Relaxed structures: InAs/In0.75Ga0.25As0.875Sb0.125 on InAs(001)

Each layer is strained to the substrate's lattice, and an alloy is one quasirandom cell.

Bulk In0.75Ga0.25As0.875Sb0.125, strained in its (001) plane (14 As, 4 Ga, 12 In and 2 Sb atoms), relaxed in r2SCAN+rVV10:
32
Lattice="8.6069 0 0 0 8.6069 0 0 0 11.9562" pbc="T T T"
In 0.108 4.312 0.598
In 4.2 4.325 0.651
In 0.019 8.602 0.684
Ga 4.271 8.593 0.722
As 6.357 0.019 2.118
As 2.24 0.019 2.155
As 2.14 4.275 2.245
Sb 6.47 4.292 2.214
In 2.126 6.474 3.673
In 6.494 6.576 3.744
In 6.391 2.044 3.849
In 2.197 2.123 3.776
As 0.024 6.48 5.234
As 0.019 2.126 5.264
Sb 4.292 6.462 5.41
As 4.264 2.134 5.463
Ga 4.291 4.233 6.848
In 0.02 4.317 6.759
In 0.032 8.593 6.778
Ga 4.271 0.062 6.853
As 6.37 0.014 8.163
As 6.366 4.285 8.197
As 2.237 8.527 8.247
As 2.251 4.386 8.276
In 2.197 2.123 9.689
In 6.405 2.13 9.715
Ga 2.217 6.493 9.671
In 6.403 6.473 9.689
As 0.117 6.477 11.032
As 0.012 2.132 11.117
As 4.196 6.568 11.189
As 4.285 2.041 11.278

A superlattice of the two layers (44 As, 5 Ga, 43 In and 4 Sb atoms), relaxed in r2SCAN:
96
Lattice="8.6069 0 0 0 8.6069 0 0 0 36.1937" pbc="T T T"
In 8.599 4.289 0.72
In 0.022 0.01 0.809
In 4.281 0.086 0.903
In 4.308 4.201 0.855
As 6.479 0.019 2.339
As 2.115 4.277 2.307
As 6.489 4.278 2.315
As 2.125 0.022 2.383
In 2.144 6.434 3.831
In 6.457 6.448 3.822
In 2.119 2.169 3.882
In 6.483 2.153 3.869
As 4.303 6.448 5.34
As 4.304 2.156 5.352
As 8.601 2.155 5.412
As 8.602 6.45 5.353
In 4.302 4.305 6.867
In 8.603 4.318 6.892
In 4.301 8.604 6.863
In 8.605 8.591 6.888
As 2.155 4.307 8.388
As 6.447 4.307 8.386
As 2.154 8.603 8.395
As 6.448 8.603 8.392
In 2.148 2.156 9.904
In 6.454 2.158 9.898
In 6.453 6.449 9.902
In 2.15 6.45 9.908
As 4.305 2.162 11.411
As 8.601 2.171 11.422
As 4.306 6.445 11.408
As 8.601 6.437 11.42
In 4.303 4.308 12.936
In 4.317 8.603 12.897
In 8.592 8.606 12.902
In 8.606 4.306 12.975
As 2.154 8.599 14.373
As 6.451 8.601 14.425
As 2.173 4.311 14.479
As 6.432 4.311 14.482
In 2.186 2.101 15.918
In 2.17 6.506 15.949
In 6.424 2.128 15.958
In 6.437 6.481 15.984
As 0.02 2.125 17.384
As 4.286 2.03 17.504
As 0.015 6.482 17.454
As 4.288 6.582 17.523
In 0.087 4.271 18.871
In 4.221 4.301 18.873
In 0.003 0.036 18.968
Ga 4.3 0.01 18.963
As 2.255 0.031 20.382
As 6.353 0.055 20.39
As 2.155 4.271 20.463
Sb 6.456 4.266 20.479
In 2.136 6.475 21.884
In 2.208 2.128 22.004
In 6.493 6.577 21.964
In 6.389 2.048 22.131
As 0.03 6.482 23.443
As 0.036 2.129 23.499
Sb 4.293 6.464 23.626
As 4.255 2.137 23.703
In 0.026 4.326 24.974
In 0.039 8.588 24.995
Ga 4.268 0.06 25.069
Ga 4.29 4.239 25.063
As 6.369 0.014 26.368
As 6.366 4.287 26.4
As 2.255 4.39 26.484
As 2.242 8.526 26.459
In 2.205 2.127 27.889
In 6.398 2.133 27.913
Ga 2.224 6.491 27.869
In 6.399 6.472 27.885
As 0.119 6.476 29.201
As 0.012 2.134 29.295
As 4.195 6.561 29.387
As 4.285 2.047 29.486
In 0.108 4.319 30.714
In 4.198 4.331 30.824
In 0.021 8.596 30.795
Ga 4.267 8.586 30.865
As 6.375 8.605 32.228
As 2.219 0.01 32.28
Sb 6.493 4.314 32.348
As 2.113 4.283 32.384
In 2.081 6.48 33.814
In 6.434 2.032 33.922
In 2.157 2.115 33.888
In 6.534 6.588 33.893
As 0.002 2.104 35.416
As 4.288 2.12 35.45
As 0.025 6.498 35.447
Sb 4.286 6.47 35.478
